Relaxed crystal structures

CuMnP2Se6 (C2), relaxed in r2SCAN+rVV10:
{"group": "C2", "cell": {"a": 6.213, "b": 10.889, "c": 6.952, "beta": 106.13}, "sites": [["Cu", "2a", 0, 0, 0], ["Mn", "2a", 0, 0.6724, 0], ["P", "4c", 0.055, 0.3376, 0.166], ["Se", "4c", 0.2419, 0.8398, 0.2519], ["Se", "4c", 0.2556, 0.5064, 0.2436], ["Se", "4c", 0.2524, 0.6683, 0.7497]]}

CuMnSe2 (I-42d), relaxed in r2SCAN+rVV10:
{"group": "I-42d", "cell": {"a": 5.576, "c": 11.247}, "sites": [["Cu", "4a", 0, 0, 0], ["Mn", "4b", 0, 0, 0.5], ["Se", "8d", 0.2367, 0.25, 0.125]]}

CuMn3Se4 (I-42m), relaxed in r2SCAN+rVV10:
{"group": "I-42m", "cell": {"a": 5.681, "c": 11.472}, "sites": [["Cu", "2a", 0, 0, 0], ["Mn", "2b", 0, 0, 0.5], ["Mn", "4d", 0, 0.5, 0.25], ["Se", "8i", 0.2426, 0.2426, 0.1216]]}

CuMn2Se3 (Cmc21), relaxed in r2SCAN+rVV10:
{"group": "Cmc2_1", "cell": {"a": 11.975, "b": 6.91, "c": 6.653}, "sites": [["Cu", "4a", 0, 0.3375, 0], ["Mn", "8b", 0.1638, 0.8293, -0.0098], ["Se", "4a", 0, 0.3471, 0.3559], ["Se", "8b", 0.1605, 0.828, 0.3676]]}

CuMnSe2 (Pna21), relaxed in r2SCAN+rVV10:
{"group": "Pna2_1", "cell": {"a": 6.79, "b": 7.781, "c": 6.632}, "sites": [["Mn", "4a", 0.0826, 0.1242, 0], ["Cu", "4a", 0.0834, 0.624, 0.0026], ["Se", "4a", 0.0895, 0.1329, 0.3725], ["Se", "4a", 0.0799, 0.6184, 0.3604]]}
